Relaxed surfaces of NiLiAl2 (Fm-3m)

Miller indices refer to the conventional cell with roughly a = 5.8 Å. A slab's termination, or an adsorbate's site, needn't be the most stable one. Unless it was free, the lattice is the bulk crystal's, which may come from another functional.

A (110) slab (14 Al, 7 Li and 7 Ni atoms), relaxed in r2SCAN:
28
Lattice="4.1272 0 0 0 5.8368 0 0 0 26.4416" pbc="T T F"
Li 0 2.918 5.891
Ni 0 0 7.148
Al 2.064 1.45 7.068
Al 2.064 4.387 7.068
Al 0 1.532 8.981
Al 0 4.304 8.981
Li 2.064 0 9.145
Ni 2.064 2.918 9.202
Li 0 2.918 11.115
Ni 0 0 11.153
Al 2.064 1.451 11.175
Al 2.064 4.385 11.175
Li 2.064 0 13.221
Al 0 1.463 13.221
Ni 2.064 2.918 13.221
Al 0 4.374 13.221
Ni 0 0 15.289
Al 2.064 1.451 15.266
Li 0 2.918 15.326
Al 2.064 4.385 15.266
Ni 2.064 2.918 17.24
Li 2.064 0 17.296
Al 0 1.532 17.46
Al 0 4.304 17.46
Ni 0 0 19.293
Al 2.064 1.45 19.373
Al 2.064 4.387 19.373
Li 0 2.918 20.551

A (111) slab (20 Al, 10 Li and 10 Ni atoms), relaxed in r2SCAN:
40
Lattice="4.1272 0 0 0 7.1485 0 0 0 30.9093" pbc="T T F"
Li 0 2.394 6.776
Al 0 4.862 7.95
Al 2.064 1.085 7.974
Ni 2.064 3.546 8.678
Ni 0 0.022 8.804
Al 2.064 5.939 9.439
Al 0 2.39 9.495
Li 2.064 1.168 10.439
Li 0 4.784 10.433
Al 2.064 3.572 11.191
Al 0 7.146 11.248
Ni 0 2.392 12.1
Ni 2.064 5.943 12.106
Al 2.064 1.186 12.931
Al 0 4.77 12.925
Li 2.064 3.576 13.747
Li 0 7.147 13.776
Al 0 2.385 14.616
Al 2.064 5.959 14.622
Ni 2.064 1.191 15.455
Ni 0 4.766 15.455
Al 2.064 3.572 16.287
Al 0 7.147 16.293
Li 0 2.384 17.134
Li 2.064 5.955 17.162
Al 2.064 1.197 17.978
Al 0 4.761 17.984
Ni 2.064 3.589 18.804
Ni 0 7.14 18.809
Al 0 2.386 19.661
Al 2.064 5.959 19.718
Li 2.064 1.215 20.47
Li 0 4.748 20.476
Al 0 7.142 21.415
Al 2.064 3.592 21.47
Ni 0 2.361 22.106
Ni 2.064 5.985 22.231
Al 2.064 1.298 22.936
Al 0 4.669 22.959
Li 0 7.138 24.133

A (331) slab (32 Al, 16 Li and 16 Ni atoms), relaxed in r2SCAN:
64
Lattice="4.1272 0 0 0 17.9901 0 0 0 24.7723" pbc="T T F"
Li 0 2.922 6.803
Li 0 14.816 7.181
Li 2.064 5.901 7.314
Al 2.064 1.234 7.474
Al 0 10.38 7.472
Ni 2.064 9.002 7.844
Ni 0 17.969 7.867
Al 0 7.63 8.058
Al 2.064 16.521 8.126
Al 2.064 13.774 8.726
Al 0 4.787 8.757
Ni 2.064 3.321 8.973
Ni 0 12.345 9.093
Al 2.064 11.007 9.169
Al 0 1.919 9.313
Li 2.064 0.439 9.815
Li 0 9.513 9.776
Al 2.064 7.968 9.968
Al 0 16.934 10.005
Ni 0 6.643 10.443
Ni 2.064 15.634 10.532
Al 2.064 5.232 10.591
Al 0 14.244 10.626
Li 0 3.774 11.05
Li 2.064 12.776 11.023
Al 2.064 2.383 11.358
Al 0 11.383 11.391
Ni 0 0.967 11.728
Ni 2.064 9.965 11.692
Al 0 8.568 12.03
Al 2.064 17.547 12.093
Li 2.064 7.104 12.358
Li 0 16.094 12.414
Al 0 5.651 12.679
Al 2.064 14.63 12.742
Ni 2.064 4.241 13.044
Ni 0 13.233 13.08
Al 0 2.825 13.415
Al 2.064 11.815 13.381
Li 2.064 1.433 13.723
Li 0 10.422 13.749
Al 2.064 8.954 14.147
Ni 0 7.564 14.241
Al 0 17.966 14.182
Ni 2.064 16.555 14.329
Al 2.064 6.264 14.767
Al 0 15.23 14.804
Li 0 4.769 14.958
Li 2.064 13.685 14.996
Al 2.064 3.288 15.46
Al 0 12.191 15.603
Ni 2.064 10.853 15.679
Ni 0 1.887 15.8
Al 2.064 0.42 16.016
Al 0 9.424 16.046
Al 0 6.676 16.646
Al 2.064 15.567 16.715
Ni 2.064 5.229 16.905
Ni 0 14.196 16.928
Al 0 3.974 17.298
Al 2.064 12.818 17.3
Li 0 17.296 17.459
Li 2.064 8.382 17.592
Li 2.064 2.285 17.97

A (210) slab (32 Al, 16 Li and 16 Ni atoms), relaxed in r2SCAN:
64
Lattice="5.8368 0 0 0 13.0514 0 0 0 24.5011" pbc="T T F"
Li 2.918 0.206 6.625
Li 0 2.145 6.868
Li 2.918 8.638 6.977
Ni 0 12.694 7.325
Al 1.361 4.419 7.782
Al 4.476 4.419 7.782
Al 1.556 10.992 7.781
Al 4.281 10.992 7.781
Ni 2.918 2.684 8.389
Ni 0 9.207 8.46
Al 1.454 0.716 8.881
Al 4.383 0.716 8.881
Al 1.434 7.252 8.937
Al 4.403 7.252 8.937
Li 2.918 5.24 9.625
Ni 0 5.297 9.656
Li 0 11.751 9.69
Ni 2.918 11.788 9.774
Al 1.398 3.226 10.228
Al 4.439 3.226 10.228
Al 1.534 9.754 10.243
Al 4.303 9.754 10.243
Li 2.918 1.279 10.878
Li 0 7.847 10.948
Ni 0 1.269 10.957
Ni 2.918 7.811 10.993
Al 1.465 5.885 11.593
Al 4.372 5.885 11.593
Al 1.449 12.406 11.647
Al 4.388 12.406 11.647
Li 0 3.92 12.245
Ni 2.918 3.913 12.234
Ni 0 10.444 12.267
Li 2.918 10.437 12.256
Al 1.469 1.951 12.854
Al 4.367 1.951 12.854
Al 1.453 8.472 12.908
Al 4.384 8.472 12.908
Ni 2.918 0.036 13.544
Ni 0 6.545 13.509
Li 0 0.026 13.624
Li 2.918 6.51 13.553
Al 1.384 4.602 14.258
Al 4.452 4.602 14.258
Al 1.521 11.131 14.273
Al 4.316 11.131 14.273
Ni 0 2.569 14.728
Li 2.918 2.606 14.811
Ni 2.918 9.06 14.846
Li 0 9.116 14.876
Al 1.465 0.59 15.62
Al 4.372 0.59 15.62
Al 1.484 7.105 15.564
Al 4.353 7.105 15.564
Ni 2.918 5.15 16.041
Ni 0 11.673 16.112
Al 1.362 3.365 16.72
Al 4.474 3.365 16.72
Al 1.557 9.938 16.719
Al 4.279 9.938 16.719
Ni 2.918 1.662 17.177
Li 0 5.718 17.524
Li 2.918 12.212 17.633
Li 0 1.1 17.876
